Relaxed point defects in LiCu3TiSe4 (P-43m)

Each is one defect in a periodic cell, named by the atoms that it adds and removes. Nearby atoms may have rearranged, and its site needn't be the most stable one. Unless it was free, the lattice is the bulk crystal's, which may come from another functional.

One Se vacancy (Cu18Li6Se23Ti6, charge +2), relaxed in r2SCAN+rVV10:
53
Lattice="-5.6723 -5.6723 5.6723 -5.6723 5.6723 5.6723 -5.6723 0 -11.3445" pbc="T T T"
Se -7.13 1.442 -7.116
Cu -8.213 -2.549 -5.87
Li -5.638 0.023 -5.673
Cu -8.543 2.84 -5.697
Se -9.926 1.434 -4.258
Se -7.11 -1.449 -4.154
Cu -8.536 0.008 -2.867
Cu -2.841 -0.007 -2.85
Cu -11.362 2.832 -2.876
Ti -8.535 2.805 -2.878
Ti -8.505 -2.869 -2.848
Cu -5.687 2.835 -2.833
Cu -11.544 -2.541 -2.539
Se -4.222 -1.458 -1.463
Se -12.787 1.442 -1.458
Se -7.147 1.439 -1.477
Se -9.908 4.229 -1.485
Se -7.094 -4.151 -1.428
Se -9.81 -1.462 -1.442
Cu -8.496 -2.843 0.028
Li -11.332 0.018 0.013
Li -5.685 -0.013 -0.027
Cu -8.516 2.843 -0.032
Se -12.802 -1.451 1.424
Se -4.241 1.421 1.438
Se -9.895 1.45 1.427
Se -7.133 4.217 1.426
Se -9.903 -4.216 1.454
Se -7.108 -1.461 1.454
Cu -5.675 -2.885 2.82
Ti -8.505 -2.839 2.84
Cu -8.52 -0.009 2.82
Cu -2.843 -0.022 2.819
Cu -11.323 2.827 2.831
Ti -8.506 2.833 2.815
Cu -5.691 2.817 2.809
Ti -2.877 2.808 2.811
Cu -13.879 -0.176 3.112
Se -7.126 -4.235 4.223
Se -9.895 -1.464 4.218
Se -4.229 -1.474 4.216
Se -7.135 1.444 4.199
Se -4.248 4.21 4.202
Li -5.709 -0.006 5.627
Cu -8.52 2.818 5.648
Li -5.716 5.629 5.621
Cu -8.526 -2.872 5.665
Li -11.316 -0.053 5.689
Se -7.125 -1.465 7.112
Se -9.897 1.424 7.101
Se -7.134 4.214 7.094
Cu -8.522 -0.022 8.504
Ti -8.524 2.809 8.465

One Se vacancy (Cu18Li6Se23Ti6, charge -2), relaxed in r2SCAN+rVV10:
53
Lattice="-5.6723 -5.6723 5.6723 -5.6723 5.6723 5.6723 -5.6723 0 -11.3445" pbc="T T T"
Se -7.085 -1.413 -9.929
Ti -8.513 2.825 -8.488
Se -7.281 1.379 -7.048
Li -5.626 0.065 -5.768
Li -11.348 -0.082 -5.658
Cu -8.586 2.91 -5.657
Cu -8.589 -2.924 -5.604
Li -10.408 -4.717 -4.991
Se -7.017 -1.349 -4.272
Se -12.692 -1.601 -4.182
Se -9.902 1.435 -4.228
Ti -8.56 -2.86 -3.067
Cu -5.708 -2.817 -2.863
Cu -8.454 -0.02 -2.855
Cu -2.844 -0.004 -2.851
Cu -11.394 2.764 -2.866
Ti -8.537 2.846 -2.836
Cu -9.299 -5.283 -2.579
Cu -11.014 -3.549 -2.593
Se -7.186 -4.262 -1.571
Se -9.939 -1.465 -1.561
Se -4.215 -1.475 -1.473
Se -7.093 1.467 -1.487
Se -12.878 1.435 -1.428
Se -9.989 4.087 -1.395
Cu -8.532 -2.833 -0.105
Li -11.377 -0.079 -0.058
Li -5.666 -0.007 -0.025
Cu -8.497 2.767 -0.002
Se -9.895 -4.194 1.426
Se -7.109 -1.489 1.4
Se -4.241 1.459 1.434
Se -7.137 4.221 1.412
Se -12.926 -1.358 1.487
Se -9.902 1.417 1.45
Ti -8.478 -2.859 2.818
Cu -5.661 -2.908 2.78
Cu -11.365 -2.763 2.769
Cu -8.475 -0.022 2.808
Cu -2.908 -0.049 2.816
Ti -8.506 2.816 2.81
Cu -5.663 2.882 2.817
Se -7.093 -4.269 4.209
Se -4.239 -1.562 4.233
Se -9.862 -1.467 4.213
Se -7.085 1.446 4.191
Li -11.395 0.046 5.565
Cu -8.443 2.861 5.635
Cu -8.454 -2.859 5.665
Se -9.856 1.418 7.032
Cu -8.456 -0.044 8.426
Ti -8.488 2.834 8.438
Se -9.914 -1.389 9.867

One Se vacancy (Cu18Li6Se23Ti6, charge -1, atomic moments summing to 0.7 μB), relaxed in r2SCAN+rVV10:
53
Lattice="-5.6723 -5.6723 5.6723 -5.6723 5.6723 5.6723 -5.6723 0 -11.3445" pbc="T T T"
Ti -8.507 2.799 -8.48
Se -7.221 1.366 -7.071
Cu -8.364 -2.731 -5.736
Li -5.622 0.061 -5.715
Cu -8.537 2.884 -5.663
Li -10.464 -4.721 -5.226
Se -12.645 -1.656 -4.167
Se -7.035 -1.365 -4.239
Se -9.903 1.444 -4.237
Ti -8.557 -2.844 -2.986
Cu -14.1 -0.077 -2.899
Cu -11.386 2.8 -2.879
Cu -11.057 -3.505 -2.782
Cu -8.503 -0.002 -2.839
Cu -2.863 -0.011 -2.833
Ti -8.549 2.863 -2.841
Se -7.219 -4.275 -1.557
Se -9.94 -1.489 -1.527
Se -4.24 -1.487 -1.461
Se -12.808 1.415 -1.453
Se -7.124 1.486 -1.486
Se -9.991 4.154 -1.43
Cu -8.523 -2.839 -0.057
Li -11.342 -0.088 -0.008
Li -5.695 0.001 -0.028
Cu -8.519 2.819 -0.006
Se -7.098 -1.502 1.435
Se -1.457 -1.445 1.425
Se -9.894 1.421 1.445
Se -7.145 4.226 1.432
Se -9.908 -4.184 1.457
Se -12.948 -1.326 1.487
Se -4.249 1.446 1.45
Ti -8.48 -2.861 2.847
Cu -5.664 -2.943 2.812
Cu -11.378 -2.735 2.789
Cu -2.892 -0.054 2.822
Cu -8.478 -0.025 2.822
Cu -11.374 2.811 2.82
Ti -8.514 2.818 2.822
Cu -5.668 2.875 2.831
Cu -14.96 0.38 2.909
Se -7.104 -4.29 4.237
Se -9.858 -1.466 4.237
Se -4.248 -1.541 4.23
Se -7.101 1.449 4.204
Li -11.403 0.029 5.584
Cu -8.462 -2.876 5.686
Li -5.711 -0.059 5.7
Cu -8.49 2.835 5.655
Se -9.856 1.38 7.073
Ti -8.504 2.799 8.467
Se -9.894 -1.412 9.879

One Cu vacancy (Cu17Li6Se24Ti6, charge -1), loosely relaxed in r2SCAN+rVV10:
53
Lattice="-5.6723 -5.6723 5.6723 -5.6723 5.6723 5.6723 -5.6723 0 -11.3445" pbc="T T T"
Ti -8.51 -2.831 -8.503
Cu -8.524 0.009 -8.465
Se -9.891 -1.472 -7.092
Se -7.131 1.464 -7.136
Cu -8.493 -2.884 -5.658
Li -5.714 0.029 -5.709
Cu -8.532 2.789 -5.687
Li -11.298 -5.642 -5.64
Li -11.367 -0.031 -5.634
Se -9.889 -4.209 -4.204
Se -7.12 -1.449 -4.224
Se -9.898 1.438 -4.198
Ti -14.141 -2.832 -2.839
Ti -8.545 -2.832 -2.838
Cu -5.683 -2.838 -2.84
Cu -8.496 -0.009 -2.793
Cu -2.836 0.003 -2.837
Cu -11.346 2.838 -2.836
Ti -8.503 2.841 -2.846
Se -7.12 -4.222 -1.451
Se -9.881 -1.462 -1.454
Se -4.225 -1.451 -1.455
Se -12.795 1.438 -1.473
Se -9.885 4.233 -1.461
Se -7.105 1.474 -1.448
Cu -8.49 -2.797 -0.01
Li -11.319 -0.031 -0.045
Li -5.667 0.011 0.003
Cu -8.511 2.849 -0.005
Se -9.877 -4.219 1.43
Se -12.797 -1.469 1.416
Se -9.897 1.457 1.443
Se -7.104 -1.443 1.47
Se -1.458 -1.436 1.459
Se -4.225 1.451 1.452
Se -7.117 4.223 1.45
Cu -11.343 -2.838 2.8
Ti -8.506 -2.836 2.833
Cu -14.164 0.01 2.793
Cu -8.511 0.007 2.836
Ti -8.506 2.838 2.833
Cu -5.663 2.832 2.84
Cu -5.676 -2.836 2.871
Se -7.141 -4.219 4.241
Se -9.913 -1.449 4.198
Se -7.124 1.456 4.229
Se -4.227 4.22 4.221
Cu -8.529 -2.798 5.681
Li -11.344 0.01 5.663
Cu -8.508 2.849 5.676
Se -7.136 -1.457 7.121
Se -9.915 1.475 7.122
Cu -8.524 -0.01 8.466

One Ti vacancy (Cu18Li6Se24Ti5, charge -4), loosely relaxed in r2SCAN+rVV10:
53
Lattice="-5.6723 -5.6723 5.6723 -5.6723 5.6723 5.6723 -5.6723 0 -11.3445" pbc="T T T"
Ti -8.509 -2.837 -8.466
Cu -8.524 0.002 -8.486
Se -7.103 1.472 -7.155
Se -9.884 -1.456 -7.086
Li -5.673 -0.023 -5.682
Cu -8.498 2.806 -5.669
Li -11.294 -5.642 -5.631
Li -11.307 -0.008 -5.642
Cu -8.5 -2.825 -5.515
Se -9.944 -4.269 -4.274
Se -7.042 -1.372 -4.294
Se -12.767 -1.454 -4.226
Se -9.882 1.418 -4.205
Se -12.792 4.212 -4.201
Ti -14.146 -2.84 -2.859
Cu -5.682 2.803 -2.857
Cu -11.206 -2.83 -2.837
Cu -5.832 -2.831 -2.836
Cu -8.507 -0.166 -2.835
Cu -14.16 0.003 -2.848
Cu -2.862 0.003 -2.821
Cu -11.339 2.797 -2.812
Ti -8.506 2.833 -2.839
Se -4.252 -1.465 -1.453
Se -7.141 1.419 -1.462
Se -9.873 4.222 -1.466
Se -9.971 -1.382 -1.385
Se -12.827 1.466 -1.414
Cu -8.522 -2.827 -0.147
Li -11.334 -0.026 -0.001
Li -5.702 -0.007 -0.039
Cu -8.523 2.807 0
Se -9.872 -4.208 1.421
Se -7.13 -1.448 1.409
Se -4.224 1.444 1.424
Se -12.818 -1.441 1.465
Se -9.922 1.475 1.487
Se -7.134 4.207 1.461
Ti -8.503 -2.837 2.784
Cu -5.673 -2.777 2.835
Cu -8.494 0.004 2.808
Cu -14.185 0.114 2.838
Cu -5.672 2.822 2.837
Ti -8.537 2.832 2.851
Se -7.116 -4.212 4.208
Se -9.896 -1.46 4.195
Se -7.122 1.444 4.247
Se -4.21 4.202 4.211
Se -12.749 1.4 4.279
Li -11.389 0.027 5.626
Cu -8.498 -2.806 5.654
Cu -8.521 2.864 5.687
Se -9.905 1.461 7.137

One Ti vacancy (Cu18Li6Se24Ti5, charge -3, atomic moments summing to 0.8 μB), loosely relaxed in r2SCAN+rVV10:
53
Lattice="-5.6723 -5.6723 5.6723 -5.6723 5.6723 5.6723 -5.6723 0 -11.3445" pbc="T T T"
Ti -8.504 -2.836 -8.48
Cu -8.511 0.001 -8.489
Se -9.887 -1.459 -7.099
Se -7.097 1.468 -7.139
Cu -8.498 2.814 -5.668
Li -11.287 -5.614 -5.632
Li -5.709 -0.067 -5.646
Li -11.314 -0.013 -5.642
Cu -8.497 -2.822 -5.538
Se -9.91 -4.242 -4.259
Se -12.771 -1.465 -4.217
Se -7.098 -1.435 -4.23
Se -9.884 1.426 -4.204
Se -12.788 4.219 -4.21
Cu -5.683 2.813 -2.86
Ti -14.152 -2.842 -2.846
Cu -11.214 -2.848 -2.829
Cu -5.796 -2.833 -2.833
Cu -8.506 -0.139 -2.837
Cu -14.164 -0.001 -2.844
Cu -2.859 0.003 -2.838
Cu -11.341 2.811 -2.815
Ti -8.509 2.838 -2.836
Se -4.237 -1.463 -1.452
Se -7.138 1.429 -1.462
Se -9.878 4.234 -1.461
Se -7.094 -4.248 -1.431
Se -9.951 -1.39 -1.408
Se -12.818 1.466 -1.426
Cu -8.53 -2.844 -0.142
Li -11.33 -0.043 -0.007
Li -5.702 -0.011 -0.03
Cu -8.517 2.82 -0.001
Se -9.886 -4.207 1.412
Se -7.138 -1.461 1.411
Se -4.221 1.444 1.434
Se -12.824 -1.436 1.469
Se -9.908 1.471 1.474
Se -7.123 4.217 1.454
Ti -8.513 -2.839 2.793
Cu -5.675 -2.793 2.831
Cu -8.497 0 2.811
Cu -14.199 0.113 2.848
Ti -8.524 2.834 2.841
Cu -5.67 2.826 2.835
Se -7.126 -4.213 4.205
Se -9.896 -1.458 4.2
Se -7.12 1.444 4.237
Se -4.213 4.206 4.214
Li -11.388 0.056 5.613
Cu -8.502 -2.811 5.661
Cu -8.51 2.856 5.681
Se -9.895 1.46 7.135

One interstitial Se atom (Cu18Li6Se25Ti6, charge -2), loosely relaxed in r2SCAN+rVV10:
55
Lattice="-5.6723 -5.6723 5.6723 -5.6723 5.6723 5.6723 -5.6723 0 -11.3445" pbc="T T T"
Se -7.107 1.47 -7.225
Se -10.014 4.152 -6.96
Cu -8.314 -2.638 -5.914
Li -5.649 -0.018 -5.773
Cu -8.478 2.705 -5.652
Li -11.247 -0.424 -5.545
Li -10.733 -5.249 -5.306
Se -10.543 -2.807 -4.728
Se -7.061 -1.399 -4.199
Se -9.857 1.299 -4.247
Se -4.111 1.261 -4.191
Ti -8.625 -2.967 -3.131
Cu -11.243 2.926 -3.118
Cu -5.706 -2.826 -2.804
Cu -2.68 -0.065 -2.768
Ti -8.442 2.592 -2.787
Cu -11.581 -2.47 -2.656
Cu -8.528 -0.166 -2.746
Cu -5.579 2.376 -2.636
Se -12.683 1.598 -1.741
Se -4.183 -1.48 -1.468
Se -9.835 4.122 -1.49
Se -7.101 -4.177 -1.385
Se -9.908 -1.474 -1.327
Se -7.166 1.211 -1.27
Cu -8.553 -2.906 0.013
Cu -8.54 2.739 0.032
Li -5.565 -0.138 0.105
Li -11.674 -0.036 0.052
Se -13.984 0.739 1.02
Se -7.197 -1.459 1.443
Se -4.254 1.54 1.384
Se -9.982 1.408 1.467
Se -7.094 4.117 1.454
Se -12.536 -1.955 1.569
Cu -2.671 0.122 2.513
Ti -2.761 -2.697 2.647
Ti -8.486 -2.907 2.844
Cu -5.656 -2.711 2.825
Cu -8.612 -0.062 2.828
Ti -8.523 2.745 2.827
Cu -5.719 2.759 2.921
Ti -2.951 2.914 2.874
Cu -13.772 -0.355 3.088
Se -4.083 -1.197 3.915
Se -9.953 -1.559 4.203
Se -7.147 1.312 4.227
Se -7.037 -4.193 4.251
Cu -8.455 2.807 5.596
Cu -8.476 -2.775 5.668
Li -11.368 -0.007 5.651
Se -6.998 4.312 6.856
Se -9.961 1.563 7.079
Se -7.502 -1.171 7.236
Cu -8.832 0.14 8.695

One interstitial Se atom (Cu18Li6Se25Ti6, charge -1, atomic moments summing to 0.8 μB), loosely relaxed in r2SCAN+rVV10:
55
Lattice="-5.6723 -5.6723 5.6723 -5.6723 5.6723 5.6723 -5.6723 0 -11.3445" pbc="T T T"
Se -7.124 1.461 -7.184
Se -10.002 4.164 -7.009
Cu -8.346 -2.65 -5.876
Li -5.652 -0.022 -5.748
Cu -8.484 2.764 -5.656
Li -11.199 -0.396 -5.554
Li -10.963 -5.323 -5.381
Se -10.539 -2.903 -4.666
Se -9.852 1.339 -4.257
Se -7.061 -1.432 -4.19
Se -4.136 1.311 -4.211
Cu -11.253 2.908 -3.073
Ti -8.591 -2.943 -3.018
Cu -5.679 -2.847 -2.818
Cu -8.512 -0.121 -2.796
Cu -2.716 -0.062 -2.808
Ti -8.453 2.641 -2.8
Cu -5.585 2.484 -2.678
Cu -11.582 -2.481 -2.596
Se -12.689 1.577 -1.693
Se -4.176 -1.487 -1.476
Se -9.848 4.114 -1.458
Se -7.076 -4.174 -1.378
Se -9.875 -1.442 -1.353
Se -7.146 1.255 -1.326
Cu -8.538 -2.879 -0.007
Cu -8.527 2.726 0.025
Li -5.58 -0.122 0.06
Li -11.668 0.035 0.051
Se -14.211 0.742 1.078
Se -7.163 -1.465 1.435
Se -4.237 1.513 1.38
Se -7.099 4.122 1.44
Se -9.956 1.387 1.463
Se -12.571 -1.817 1.555
Cu -2.678 0.094 2.546
Ti -8.474 -2.897 2.83
Cu -5.647 -2.757 2.813
Cu -8.566 -0.06 2.827
Ti -8.507 2.744 2.823
Cu -5.706 2.758 2.886
Ti -2.937 2.885 2.862
Cu -13.794 -0.311 3.143
Se -4.091 -1.241 3.932
Se -7.046 -4.217 4.223
Se -9.913 -1.544 4.206
Se -7.122 1.324 4.221
Cu -8.458 2.789 5.597
Cu -8.462 -2.805 5.662
Li -11.345 -0.043 5.661
Se -7.01 4.275 6.886
Se -9.932 1.522 7.079
Se -7.416 -1.225 7.214
Ti -8.436 2.938 8.333
Cu -8.762 0.108 8.665

One interstitial Se atom (Cu18Li6Se25Ti6, charge -3, atomic moments summing to 0.8 μB), loosely relaxed in r2SCAN+rVV10:
55
Lattice="-5.6723 -5.6723 5.6723 -5.6723 5.6723 5.6723 -5.6723 0 -11.3445" pbc="T T T"
Se -7.101 1.474 -7.224
Se -10.017 4.156 -6.957
Cu -8.332 -2.644 -5.911
Li -5.654 -0.028 -5.779
Cu -8.479 2.704 -5.653
Li -11.248 -0.418 -5.546
Li -10.74 -5.219 -5.326
Se -10.572 -2.778 -4.768
Se -7.052 -1.399 -4.227
Se -9.856 1.295 -4.245
Se -4.117 1.261 -4.193
Ti -8.636 -2.997 -3.103
Cu -11.24 2.925 -3.114
Cu -5.715 -2.822 -2.799
Cu -2.685 -0.066 -2.773
Ti -8.44 2.589 -2.788
Cu -11.58 -2.463 -2.665
Cu -8.515 -0.18 -2.745
Cu -5.58 2.369 -2.632
Se -12.686 1.602 -1.735
Se -4.185 -1.476 -1.466
Se -9.829 4.126 -1.486
Se -7.07 -4.192 -1.34
Se -9.925 -1.458 -1.307
Se -7.164 1.206 -1.261
Cu -8.558 -2.9 0.012
Cu -8.542 2.736 0.034
Li -5.565 -0.14 0.103
Li -11.687 -0.04 0.054
Se -13.994 0.709 1.013
Se -7.198 -1.456 1.442
Se -4.255 1.54 1.378
Se -9.99 1.403 1.471
Se -7.094 4.115 1.456
Se -12.531 -1.96 1.568
Cu -2.666 0.13 2.512
Ti -2.753 -2.687 2.652
Ti -8.487 -2.908 2.835
Cu -5.654 -2.705 2.821
Cu -8.615 -0.063 2.824
Ti -8.53 2.744 2.828
Cu -5.717 2.757 2.924
Ti -2.945 2.92 2.874
Cu -13.744 -0.353 3.103
Se -4.084 -1.189 3.906
Se -7.04 -4.193 4.24
Se -9.951 -1.562 4.199
Se -7.146 1.309 4.227
Cu -8.448 2.812 5.597
Cu -8.474 -2.778 5.663
Li -11.354 -0.023 5.669
Se -6.987 4.318 6.854
Se -9.958 1.568 7.078
Se -7.505 -1.17 7.227
Cu -8.827 0.143 8.692

One interstitial Ti atom (Cu18Li6Se24Ti7, charge +4), loosely relaxed in r2SCAN+rVV10:
55
Lattice="-5.6723 -5.6723 5.6723 -5.6723 5.6723 5.6723 -5.6723 0 -11.3445" pbc="T T T"
Se -7.179 -1.487 -9.825
Cu -8.545 -0.011 -8.446
Se -7.126 1.448 -7.12
Cu -8.507 -2.831 -5.674
Li -5.634 0.01 -5.65
Cu -8.506 2.826 -5.672
Se -9.971 -4.286 -4.28
Se -7.096 -1.48 -4.244
Se -9.887 1.446 -4.228
Ti -8.443 -2.862 -2.862
Cu -8.469 -0.012 -2.901
Cu -11.284 2.915 -2.901
Cu -11.4 -2.762 -2.785
Cu -5.649 -2.827 -2.8
Cu -2.872 0.032 -2.813
Ti -8.52 2.807 -2.816
Cu -5.62 2.768 -2.763
Se -7.124 -4.234 -1.462
Se -9.836 -1.492 -1.528
Se -7.134 1.449 -1.47
Se -4.232 -1.434 -1.413
Se -12.713 1.391 -1.395
Se -9.865 4.205 -1.434
Cu -8.494 -2.848 -0.014
Ti -14.177 -0.009 -0.001
Li -10.935 -0.034 0.037
Li -5.67 0.005 0
Li -0.398 -0.028 -0.041
Cu -8.441 2.856 0.023
Se -9.901 -4.202 1.431
Se -12.732 -1.414 1.406
Se -7.115 -1.429 1.413
Se -9.86 1.517 1.473
Se -4.214 1.453 1.474
Se -7.109 4.271 1.481
Ti -8.519 -2.782 2.796
Cu -5.697 -2.825 2.804
Cu -8.48 0.03 2.815
Cu -5.728 2.771 2.767
Ti -2.819 2.809 2.811
Ti -2.895 -2.86 2.855
Cu -14.187 -0.013 2.85
Ti -8.498 2.889 2.872
Se -7.161 -4.155 4.199
Se -4.243 -1.482 4.24
Se -9.909 -1.405 4.191
Se -7.121 1.469 4.241
Se -4.282 4.254 4.266
Cu -8.578 -2.817 5.65
Li -5.706 0.01 5.641
Li -11.343 -0.014 5.671
Cu -8.53 2.823 5.687
Se -7.149 -1.462 7.102
Se -9.895 1.437 7.141
Cu -8.5 -0.012 8.498

One interstitial Ti atom (Cu18Li6Se24Ti7, charge +3, atomic moments summing to 0.9 μB), loosely relaxed in r2SCAN+rVV10:
55
Lattice="-5.6723 -5.6723 5.6723 -5.6723 5.6723 5.6723 -5.6723 0 -11.3445" pbc="T T T"
Cu -8.532 -0.007 -8.457
Se -9.906 -1.473 -7.106
Se -7.126 1.45 -7.114
Cu -8.506 -2.832 -5.674
Li -5.638 0.007 -5.653
Cu -8.506 2.828 -5.673
Se -9.977 -4.239 -4.234
Se -7.106 -1.47 -4.24
Se -9.887 1.448 -4.235
Cu -8.483 -0.009 -2.89
Cu -11.283 2.924 -2.917
Cu -11.402 -2.754 -2.771
Ti -8.455 -2.844 -2.845
Cu -5.656 -2.823 -2.806
Cu -2.854 0.025 -2.815
Ti -8.52 2.806 -2.814
Cu -5.616 2.745 -2.743
Se -7.124 -4.226 -1.455
Se -9.846 -1.473 -1.5
Se -7.144 1.438 -1.453
Se -4.226 -1.434 -1.422
Se -12.707 1.436 -1.442
Se -9.87 4.214 -1.441
Cu -8.5 -2.845 -0.004
Ti -14.177 -0.009 -0.001
Li -11.037 -0.031 0.042
Li -5.669 0.001 0
Li -0.298 -0.027 -0.046
Cu -8.465 2.853 0.02
Se -9.895 -4.214 1.441
Se -12.716 -1.456 1.446
Se -7.12 -1.429 1.421
Se -1.498 -1.468 1.492
Se -4.204 1.442 1.458
Se -9.879 1.504 1.467
Se -7.113 4.257 1.465
Cu -5.73 2.75 2.747
Ti -8.514 -2.794 2.808
Cu -5.69 -2.82 2.81
Ti -2.883 -2.843 2.84
Cu -8.498 0.023 2.817
Ti -2.818 2.807 2.808
Cu -14.178 -0.008 2.851
Ti -8.502 2.877 2.86
Se -7.142 -4.168 4.206
Se -9.906 -1.419 4.207
Se -7.126 1.458 4.232
Se -4.296 4.214 4.225
Li -5.702 0.007 5.645
Cu -8.556 -2.819 5.652
Li -11.343 -0.007 5.671
Cu -8.523 2.825 5.676
Se -7.146 -1.454 7.108
Se -9.896 1.446 7.134
Cu -8.509 -0.007 8.495

Se in place of one Li atom (Cu18Li5Se25Ti6, charge +1), loosely relaxed in r2SCAN+rVV10:
54
Lattice="-5.6723 -5.6723 5.6723 -5.6723 5.6723 5.6723 -5.6723 0 -11.3445" pbc="T T T"
Se -9.912 4.204 -7.096
Se -7.128 1.489 -6.947
Cu -8.417 -2.753 -5.711
Li -11.27 -0.018 -5.732
Li -5.622 -0.043 -5.718
Cu -8.53 2.898 -5.644
Se -9.643 -4.286 -4.325
Se -12.699 3.973 -4.293
Se -7.071 -1.412 -4.214
Se -12.805 -1.272 -4.208
Se -9.885 1.448 -4.229
Cu -11.298 -2.974 -2.979
Ti -14.121 -2.876 -2.881
Ti -8.416 -2.848 -2.867
Cu -8.547 -0.02 -2.857
Cu -2.846 -0.012 -2.902
Ti -14.145 2.728 -2.866
Cu -11.307 2.755 -2.766
Ti -8.472 2.805 -2.841
Cu -5.65 2.768 -2.792
Se -9.946 -1.545 -1.555
Se -4.192 -1.461 -1.476
Se -7.074 -4.204 -1.428
Se -12.785 1.406 -1.41
Se -7.134 1.391 -1.448
Se -9.853 4.188 -1.448
Cu -8.549 -2.844 -0.052
Li -5.631 -0.031 -0.053
Li -11.297 -0.062 -0.01
Cu -8.495 2.791 -0.004
Se -1.265 1.239 1.245
Se -9.909 -4.23 1.411
Se -7.171 -1.396 1.367
Se -7.12 4.201 1.429
Se -12.738 -1.469 1.491
Se -9.892 1.415 1.458
Se -4.391 1.483 1.466
Ti -8.486 -2.842 2.736
Cu -5.634 -2.727 2.692
Cu -2.703 -0.054 2.703
Cu -11.305 2.831 2.822
Ti -8.49 2.809 2.813
Cu -14.097 -0.022 2.882
Cu -8.516 -0.022 2.877
Cu -5.692 2.871 2.89
Se -6.998 -4.248 3.962
Se -4.121 -1.402 4.109
Se -7.125 1.431 4.229
Se -9.817 -1.56 4.268
Cu -8.373 -2.95 5.627
Li -11.328 -0.067 5.631
Cu -8.555 2.773 5.648
Se -9.925 1.412 7.104
Cu -8.578 -0.031 8.577

Se in place of one Li atom (Cu18Li5Se25Ti6, charge -1), loosely relaxed in r2SCAN+rVV10:
54
Lattice="-5.6723 -5.6723 5.6723 -5.6723 5.6723 5.6723 -5.6723 0 -11.3445" pbc="T T T"
Cu -8.224 0.082 -8.59
Ti -8.375 -2.731 -8.495
Se -9.58 -1.212 -7.071
Se -7.011 1.539 -7.091
Se -9.934 4.188 -7.019
Li -11.31 -0.084 -5.663
Li -5.674 -0.062 -5.663
Cu -8.466 -2.84 -5.616
Cu -8.492 2.822 -5.631
Se -12.631 4.24 -4.294
Se -9.884 -4.225 -4.194
Se -9.833 1.371 -4.213
Se -7.036 -1.544 -4.148
Se -12.831 -1.266 -4.052
Cu -3.317 -0.289 -3.062
Cu -11.298 2.777 -2.891
Ti -8.48 -2.906 -2.785
Cu -11.298 -2.758 -2.844
Cu -8.429 -0.063 -2.82
Ti -8.478 2.772 -2.811
Cu -5.652 2.826 -2.8
Ti -14.166 -2.781 -2.741
Cu -14.305 0.08 -2.666
Se -4.319 -1.65 -1.398
Se -9.826 -1.463 -1.408
Se -7.08 1.384 -1.429
Se -12.759 1.479 -1.411
Se -9.911 4.123 -1.435
Cu -8.496 -2.909 0.041
Li -11.396 -0.086 -0.042
Cu -8.634 2.613 -0.024
Li -5.613 -0.037 0.078
Se -7.227 3.996 1.333
Se -9.98 -4.189 1.426
Se -12.799 -1.469 1.499
Se -7.134 -1.513 1.461
Se -9.933 1.269 1.496
Se -4.163 1.459 1.505
Cu -5.474 -2.428 2.913
Cu -14.239 -0.05 2.861
Cu -8.475 -0.113 2.867
Cu -11.367 2.62 2.896
Ti -8.542 2.691 2.859
Cu -5.671 2.805 2.868
Ti -8.345 -3.022 2.967
Se -6.917 -5.149 3.321
Se -9.908 -1.472 4.216
Se -7.096 1.378 4.245
Se -12.833 1.312 4.302
Se -6.655 -3.372 4.852
Cu -8.393 2.841 5.697
Cu -8.65 -2.608 5.861
Li -11.273 -0.031 5.875
Se -9.846 1.609 7.196

Se in place of one Li atom (Cu18Li5Se25Ti6, charge -3), loosely relaxed in r2SCAN+rVV10:
54
Lattice="-5.6723 -5.6723 5.6723 -5.6723 5.6723 5.6723 -5.6723 0 -11.3445" pbc="T T T"
Cu -8.402 0.002 -8.447
Se -9.879 -1.391 -7.119
Se -7.007 1.422 -7.076
Cu -8.63 -2.872 -5.646
Li -5.613 -0.058 -5.588
Cu -8.404 2.753 -5.626
Se -9.994 -4.282 -4.257
Se -7.195 -1.501 -4.274
Se -12.76 -1.382 -4.185
Se -9.904 1.425 -4.194
Se -12.613 4.149 -3.89
Ti -8.571 -2.897 -2.874
Cu -11.331 -2.844 -2.859
Cu -8.517 -0.052 -2.864
Ti -14.089 -2.859 -2.814
Cu -14.183 0 -2.779
Ti -8.49 2.799 -2.819
Cu -5.655 2.803 -2.813
Cu -2.701 0.273 -2.667
Ti -14.139 2.812 -2.742
Cu -11.297 2.661 -2.58
Se -7.226 -4.316 -1.497
Se -9.912 -1.476 -1.452
Se -7.107 1.369 -1.504
Se -4.641 -1.639 -1.382
Se -15.388 -1.531 -1.384
Se -9.855 4.165 -1.398
Se -12.85 1.357 -1.291
Cu -8.518 -2.876 -0.025
Li -5.569 0.08 0.004
Cu -8.431 2.769 -0.013
Li -11.246 0.012 0.098
Se -6.933 4.09 1.197
Se -7.188 -1.32 1.301
Se -4.074 1.418 1.421
Se -9.888 1.54 1.413
Se -9.834 -4.254 1.508
Se -12.775 -1.476 1.475
Cu -5.617 -2.588 2.638
Ti -8.509 -2.645 2.794
Cu -14.283 -0.051 2.784
Cu -8.569 0.107 2.756
Cu -11.459 2.719 2.751
Cu -5.57 2.798 2.848
Ti -8.356 3.169 3.022
Se -7.015 -3.712 4.216
Se -9.971 -1.337 4.179
Se -7.11 1.321 4.154
Se -7.12 4.647 4.47
Li -5.688 0.05 5.649
Cu -8.564 -2.624 5.685
Li -11.341 0.129 5.711
Cu -8.38 2.959 5.765
Se -9.842 1.485 7.143
